Relaxed structures: Nb15In

One point defect at a time was put into Nb15In: Nb vacancy (site 2 of 4); In-on-Nb antisite (site 3 of 4); N interstitial. The perfect cell has 32 atoms. Its lattice was held, and the atoms relaxed.

Nb15In (Pm-3m), relaxed in r2SCAN+D3(BJ)-ATM:
{"group": "Pm-3m", "cell": {"a": 6.61}, "sites": [["In", "1b", 0.5, 0.5, 0.5], ["Nb", "1a", 0, 0, 0], ["Nb", "3c", 0, 0.5, 0.5], ["Nb", "3d", 0, 0, 0.5], ["Nb", "8g", 0.2435, 0.2435, 0.2435]]}

A neutral Nb vacancy (site 2 of 4) in Nb15In (Pm-3m), 32-atom cell, relaxed in r2SCAN:
{"group": "I4/mmm", "cell": {"a": 9.381, "c": 13.266}, "sites": [["In", "4e", 0, 0, 0.2597], ["Nb", "2b", 0, 0, 0.5], ["Nb", "4c", 0, 0.5, 0], ["Nb", "4d", 0, 0.5, 0.25], ["Nb", "8f", 0.25, 0.25, 0.25], ["Nb", "8h", 0.2474, 0.2474, 0.5], ["Nb", "16n", 0, 0.2444, 0.1192], ["Nb", "16n", 0, 0.2629, 0.3768]]}

A neutral Nb vacancy (site 2 of 4) in Nb15In (Pm-3m), 32-atom cell, relaxed in PBEsol:
{"group": "I4/mmm", "cell": {"a": 9.293, "c": 13.142}, "sites": [["In", "4e", 0, 0, 0.2601], ["Nb", "2b", 0, 0, 0.5], ["Nb", "4c", 0, 0.5, 0], ["Nb", "4d", 0, 0.5, 0.25], ["Nb", "8f", 0.25, 0.25, 0.25], ["Nb", "8h", 0.2483, 0.2483, 0.5], ["Nb", "16n", 0, 0.2441, 0.1195], ["Nb", "16n", 0, 0.2631, 0.377]]}

A neutral Nb vacancy (site 2 of 4) in Nb15In (Pm-3m), 32-atom cell, relaxed in r2SCAN+D3(BJ)-ATM:
{"group": "I4/mmm", "cell": {"a": 9.348, "c": 13.22}, "sites": [["In", "4e", 0, 0, 0.2605], ["Nb", "2b", 0, 0, 0.5], ["Nb", "4c", 0, 0.5, 0], ["Nb", "4d", 0, 0.5, 0.25], ["Nb", "8f", 0.25, 0.25, 0.25], ["Nb", "8h", 0.2477, 0.2477, 0.5], ["Nb", "16n", 0, 0.2431, 0.1192], ["Nb", "16n", 0, 0.2632, 0.3768]]}

A neutral In-on-Nb antisite (site 3 of 4) in Nb15In (Pm-3m), 32-atom cell, relaxed in r2SCAN:
{"group": "I4/mmm", "cell": {"a": 9.381, "c": 13.266}, "sites": [["In", "2a", 0, 0, 0], ["In", "4c", 0, 0.5, 0], ["Nb", "2b", 0, 0, 0.5], ["Nb", "4d", 0, 0.5, 0.25], ["Nb", "4e", 0, 0, 0.2492], ["Nb", "8f", 0.25, 0.25, 0.25], ["Nb", "8h", 0.2465, 0.2465, 0], ["Nb", "16n", 0, 0.2436, 0.3726], ["Nb", "16n", 0, 0.2493, 0.1325]]}

A neutral In-on-Nb antisite (site 3 of 4) in Nb15In (Pm-3m), 32-atom cell, relaxed in PBEsol:
{"group": "I4/mmm", "cell": {"a": 9.293, "c": 13.142}, "sites": [["In", "2a", 0, 0, 0], ["In", "4c", 0, 0.5, 0], ["Nb", "2b", 0, 0, 0.5], ["Nb", "4d", 0, 0.5, 0.25], ["Nb", "4e", 0, 0, 0.2492], ["Nb", "8f", 0.25, 0.25, 0.25], ["Nb", "8h", 0.2465, 0.2465, 0], ["Nb", "16n", 0, 0.2441, 0.3727], ["Nb", "16n", 0, 0.2494, 0.1325]]}

A neutral In-on-Nb antisite (site 3 of 4) in Nb15In (Pm-3m), 32-atom cell, relaxed in r2SCAN+D3(BJ)-ATM:
{"group": "I4/mmm", "cell": {"a": 9.348, "c": 13.22}, "sites": [["In", "2a", 0, 0, 0], ["In", "4c", 0, 0.5, 0], ["Nb", "2b", 0, 0, 0.5], ["Nb", "4d", 0, 0.5, 0.25], ["Nb", "4e", 0, 0, 0.2492], ["Nb", "8f", 0.25, 0.25, 0.25], ["Nb", "8h", 0.2465, 0.2465, 0], ["Nb", "16n", 0, 0.2436, 0.3725], ["Nb", "16n", 0, 0.2493, 0.1323]]}

A neutral N interstitial in Nb15In (Pm-3m), 32-atom cell, relaxed in r2SCAN:
{"group": "Imm2", "cell": {"a": 9.381, "b": 13.266, "c": 9.381}, "sites": [["In", "4d", 0, 0.2585, 0.4951], ["N", "2a", 0, 0, 0.7536], ["Nb", "2a", 0, 0, 0.5167], ["Nb", "2a", 0, 0, 0.9924], ["Nb", "2b", 0, 0.5, 0.0048], ["Nb", "2b", 0, 0.5, 0.4945], ["Nb", "4c", 0.2384, 0, 0.7507], ["Nb", "4c", 0.2419, 0, 0.2531], ["Nb", "4d", 0, 0.1232, 0.252], ["Nb", "4d", 0, 0.1527, 0.7563], ["Nb", "4d", 0, 0.255, 0.0071], ["Nb", "4d", 0, 0.3792, 0.2427], ["Nb", "4d", 0, 0.3851, 0.757], ["Nb", "8e", 0.2408, 0.1218, 0.0026], ["Nb", "8e", 0.2443, 0.2461, 0.2547], ["Nb", "8e", 0.2485, 0.376, 0.0049]]}

A neutral N interstitial in Nb15In (Pm-3m), 32-atom cell, relaxed in PBEsol:
{"group": "Imm2", "cell": {"a": 9.293, "b": 13.142, "c": 9.293}, "sites": [["In", "4d", 0, 0.2583, 0.4945], ["N", "2a", 0, 0, 0.7535], ["Nb", "2a", 0, 0, 0.5161], ["Nb", "2a", 0, 0, 0.9926], ["Nb", "2b", 0, 0.5, 0.0044], ["Nb", "2b", 0, 0.5, 0.4949], ["Nb", "4c", 0.2385, 0, 0.751], ["Nb", "4c", 0.2423, 0, 0.2529], ["Nb", "4d", 0, 0.1227, 0.2519], ["Nb", "4d", 0, 0.1531, 0.7561], ["Nb", "4d", 0, 0.2549, 0.007], ["Nb", "4d", 0, 0.3793, 0.2428], ["Nb", "4d", 0, 0.3849, 0.7569], ["Nb", "8e", 0.2408, 0.122, 0.0026], ["Nb", "8e", 0.244, 0.2462, 0.255], ["Nb", "8e", 0.2484, 0.3761, 0.0049]]}

A neutral N interstitial in Nb15In (Pm-3m), 32-atom cell, relaxed in r2SCAN+D3(BJ)-ATM:
{"group": "Imm2", "cell": {"a": 9.348, "b": 13.22, "c": 9.348}, "sites": [["In", "4d", 0, 0.2584, 0.495], ["N", "2a", 0, 0, 0.7537], ["Nb", "2a", 0, 0, 0.5165], ["Nb", "2a", 0, 0, 0.9925], ["Nb", "2b", 0, 0.5, 0.0048], ["Nb", "2b", 0, 0.5, 0.4945], ["Nb", "4c", 0.2385, 0, 0.7507], ["Nb", "4c", 0.2418, 0, 0.2531], ["Nb", "4d", 0, 0.1232, 0.252], ["Nb", "4d", 0, 0.153, 0.7562], ["Nb", "4d", 0, 0.2549, 0.0071], ["Nb", "4d", 0, 0.3792, 0.2427], ["Nb", "4d", 0, 0.3852, 0.7569], ["Nb", "8e", 0.2408, 0.1218, 0.0027], ["Nb", "8e", 0.2443, 0.2462, 0.2547], ["Nb", "8e", 0.2485, 0.376, 0.0048]]}
